Relaxed structures: amorphous Si86Al14 oxynitride with 60% N

A learned potential made each cell by melting and quenching, and DFT then relaxed it at 0 K.

A cell of the glass, with its volume free (Al5N35O23Si34), relaxed in r2SCAN+rVV10:
97
Lattice="10.4915 0 0 0 10.4915 0 0 0 10.4915" pbc="T T T"
O 2.963 3.146 0.059
O 5.628 3.594 0.06
Si 8.966 4.131 0.111
N 7.839 7.799 0.135
Si 1.752 8.378 0.148
Si 0.371 0.411 0.194
Si 8.267 9.392 0.15
Si 5.619 0.017 0.42
N 3.335 7.996 0.431
Si 4.475 2.592 0.463
O 10.43 4.698 0.531
O 0.634 7.231 0.516
Si 6.982 6.298 0.621
N 7.404 0.252 0.792
Si 4.003 6.49 0.916
N 1.428 9.847 0.966
O 9.962 1.298 1.16
Si 0.796 5.82 1.3
N 8.199 3.219 1.361
Si 8.424 1.525 1.629
N 2.524 5.704 1.675
N 4.653 10.037 1.821
Si 3.868 8.555 1.984
N 4.653 2.103 2.078
N 7.216 5.703 2.194
N 4.787 7.227 2.268
Si 7.744 4.2 2.737
Si 1.449 9.866 2.669
Si 4.062 0.732 2.915
O 4.652 4.675 2.864
N 0.337 6.067 2.931
N 2.4 8.481 3.006
O 10.384 9.727 3.075
Al 5.693 6.079 3.216
Si 1.95 6.826 3.192
N 2.344 0.729 3.252
N 8.449 1.167 3.324
Al 2.861 4.49 3.334
Si 4.965 3.152 3.397
N 1.228 3.525 3.512
O 7.88 8.992 3.603
N 6.601 3.282 3.695
Si 9.043 10.131 3.886
N 8.903 3.918 4.03
Si 0.02 4.64 4.014
Si 2.043 2.185 4.197
N 3.595 2.922 4.338
O 4.858 0.501 4.363
Si 7.873 2.406 4.406
N 2.795 6.035 4.377
O 6.23 6.789 4.647
Si 7.182 8.038 4.784
N 0.325 5.419 5.523
N 9.578 10.219 5.521
Si 5.875 0.266 5.577
O 6.294 9.2 5.587
N 7.105 1.447 5.67
N 1.423 1.832 5.81
Si 1.967 5.75 5.803
N 8.467 7.637 5.763
Si 0.039 0.923 6.411
O 2.742 4.463 6.434
Al 9.573 6.321 6.495
Si 8.834 9.06 6.643
O 1.942 7.119 6.717
Si 2.282 2.981 6.879
N 9.373 2.095 7.026
O 5.337 0.182 7.274
Si 7.78 1.41 7.268
O 9.265 4.941 7.595
O 7.962 10.204 7.571
O 0.441 10.324 7.576
O 3.928 8.775 7.652
N 9.492 7.942 7.913
N 3.437 2.234 7.978
Si 9.932 3.476 7.96
O 5.708 4.864 8.013
Si 2.758 7.699 7.979
N 6.3 7.483 8.09
Si 5.462 8.972 8.134
N 1.147 3.34 8.165
Si 5.015 1.565 8.345
N 6.638 2.213 8.269
O 3.595 6.43 8.555
Si 0.093 9.076 8.574
Si 5.222 6.228 8.682
Al 8.024 7.059 8.876
N 1.601 8.462 8.96
Al 6.594 3.889 9.13
Si 2.204 2.513 9.248
O 9.233 3.083 9.4
O 1.304 1.277 9.735
O 5.764 9.445 9.667
N 7.85 5.294 9.917
N 9.747 9.818 9.91
N 4.744 1.175 10.017
N 5.373 6.195 10.421

A cell of the glass, with its volume free (Al5N35O23Si34), relaxed in r2SCAN+rVV10:
97
Lattice="10.5011 0 0 0 10.5011 0 0 0 10.5011" pbc="T T T"
Si 4.722 1.161 0.111
N 3.458 5.18 0.242
N 8.584 5.842 0.346
Si 0.871 10.436 0.311
Si 8.404 10.155 0.416
O 6.25 4.445 0.536
O 4.789 10.076 0.732
N 2.636 7.808 1.004
O 9.918 9.976 0.957
O 5.189 1.985 1.419
N 1.949 3.203 1.392
O 7.438 0.355 1.561
O 1.869 10.314 1.604
Si 3.166 4.502 1.72
Si 8.987 5.872 1.987
Si 6.334 4.355 2.159
O 6.242 8.214 2.158
Si 5.224 9.475 2.19
Si 6.403 1.417 2.328
Si 2.249 8.875 2.27
O 9.799 2.286 2.447
Si 0.57 3.314 2.408
N 10.355 4.938 2.483
N 4.705 4.378 2.578
N 7.164 2.876 2.738
N 7.338 5.642 2.717
N 9.036 7.438 2.825
N 2.626 5.559 3.09
Si 7.317 7.329 3.101
N 3.738 9.087 3.201
N 5.583 0.274 3.334
O 1.043 8.488 3.286
Si 8.638 2.665 3.556
Si 1.042 5.244 3.74
N 1.209 3.506 4.007
Si 4.055 5.058 3.974
Si 10.241 7.762 4.012
Si 4.185 0.039 4.294
O 4.984 6.387 4.476
Al 3.958 7.869 4.633
O 6.882 7.868 4.594
N 3.007 1.112 4.835
N 0.46 6.4 4.829
Si 2.485 2.87 4.904
N 8.752 2.458 5.1
N 3.83 3.927 5.142
O 9.56 8.537 5.274
O 4.571 9.382 5.54
Si 6.337 6.68 5.597
O 2.896 7.117 5.664
N 7.324 5.45 5.87
Si 1.471 6.684 6.242
Si 2.832 1.241 6.635
N 2.094 2.765 6.587
Si 8.758 2.812 6.714
Al 3.903 3.585 6.945
Si 9.831 8.426 6.889
N 5.593 7.339 7.021
N 4.402 1.704 7.116
O 1.51 5.319 7.064
N 0.998 8.113 7.09
Si 5.099 8.96 7.169
O 1.832 0.164 7.312
N 9.368 4.335 7.276
Si 8.223 5.547 7.252
O 10.111 2.091 7.435
Al 0.676 3.751 7.52
N 7.324 2.233 7.552
N 6.325 10.047 7.643
Si 5.878 1.268 7.736
O 9.003 7.115 7.708
N 9.319 9.792 7.673
O 3.683 9.083 7.945
Si 2.04 9.174 7.991
N 4.24 4.943 8.112
Si 5.459 6.147 8.364
Al 10.137 0.782 8.54
Si 7.847 9.809 8.531
N 7.075 5.549 8.624
N 1.7 3.782 9.114
Si 2.772 5.089 9.078
N 2.462 6.812 9.171
Si 7.485 2.109 9.276
N 8.428 0.714 9.525
N 5.877 1.555 9.459
N 1.417 9.349 9.571
O 5.086 7.084 9.719
Al 8.884 7.269 9.751
N 7.887 8.811 9.95
N 0.653 1.387 10.021
O 8.22 3.338 9.97
O 3.277 1.635 10.123
Si 7.518 4.818 10.108
Si 1.874 2.539 10.246
Si 1.459 7.735 10.16
O 10.477 7.346 10.439
Si 3.656 6.844 10.482

A cell of the glass, with its volume free (Al5N35O23Si34), relaxed in r2SCAN+rVV10:
97
Lattice="10.559 0 0 0 10.559 0 0 0 10.559" pbc="T T T"
N 5.664 1.295 0.073
N 6.977 7.647 0.224
Si 8.11 4.163 0.299
Si 3.73 7.855 0.253
Si 7.078 0.293 0.488
Si 9.587 6.516 0.592
N 2.115 7.928 0.604
N 0.544 5.764 0.656
N 0.31 1.211 0.876
N 6.731 4.849 1.014
O 9.2 3.396 1.22
O 5.931 9.852 1.313
Si 4.738 0.685 1.445
O 3.157 0.406 1.494
Si 1.674 6.599 1.557
Si 6.243 8.199 1.644
N 7.968 1.031 1.72
Si 9.503 1.878 1.727
N 4.704 7.453 1.707
N 2.828 5.445 1.935
Si 1.673 1.054 1.995
N 9.083 6.457 2.199
O 2.085 2.525 2.443
Si 6.506 4.515 2.655
Si 4.113 6.12 2.763
O 4.96 4.756 2.941
N 5.294 1.175 2.98
Al 2.113 4.138 3.032
Si 7.032 1.439 3.146
N 1.096 7.172 3.111
N 7.096 8.26 3.126
O 1.118 0.088 3.206
O 9.773 2.027 3.318
Si 10.345 6.122 3.392
N 7.09 3.095 3.499
Si 8.083 6.886 3.523
N 0.343 4.546 3.57
N 7.196 5.513 3.935
O 7.465 0.308 4.279
Si 10.245 3.214 4.343
N 3.654 6.598 4.357
Si 2.12 7.404 4.46
Si 6.828 9.339 4.459
Si 4.667 0.68 4.558
O 9.377 6.815 4.572
O 5.236 9.68 4.685
Si 1.745 10.413 4.694
N 3.008 1.001 4.798
N 2.947 3.963 4.766
Si 7.526 4.116 4.84
O 2.389 8.949 4.755
O 0.772 2.475 5.291
O 8.993 3.619 5.309
Si 2.38 2.53 5.416
Si 3.113 5.439 5.56
O 7.591 8.431 5.574
N 1.655 6.438 5.847
N 5.234 1.512 5.958
O 0.863 10.539 6.057
N 6.569 3.932 6.247
Si 6.438 2.318 6.809
Si 8.588 8.525 6.889
O 2.741 2.44 7.023
N 10.325 8.284 7.022
O 8.573 10.144 7.023
N 3.961 5.353 7.141
Si 0.467 6.665 7.071
Si 4.126 1.688 7.304
O 9.742 5.681 7.334
Si 5.546 4.615 7.504
Si 0.518 9.828 7.488
O 4.021 0.26 8.014
N 7.295 1.528 8.027
N 5.185 2.879 8.146
N 7.903 7.753 8.203
Al 8.257 5.927 8.308
Si 8.584 0.449 8.385
Si 3.178 6.129 8.465
N 1.754 9.203 8.514
N 10.305 0.576 8.56
N 6.523 5.343 8.604
N 1.452 6.27 8.57
Si 2.983 10.189 9.116
Si 6.301 2.21 9.327
O 0.588 3.125 9.425
O 2.247 1.008 9.647
Si 0.682 1.527 9.727
Al 0.342 4.826 9.663
N 4.181 6.577 9.713
Al 0.968 7.967 9.726
Si 8.154 8.401 9.757
N 7.916 10.152 9.775
O 7.573 2.961 9.935
N 8.992 5.317 9.946
O 4.014 9.321 10.074
Al 6.005 6.091 10.214
N 9.745 7.994 10.292
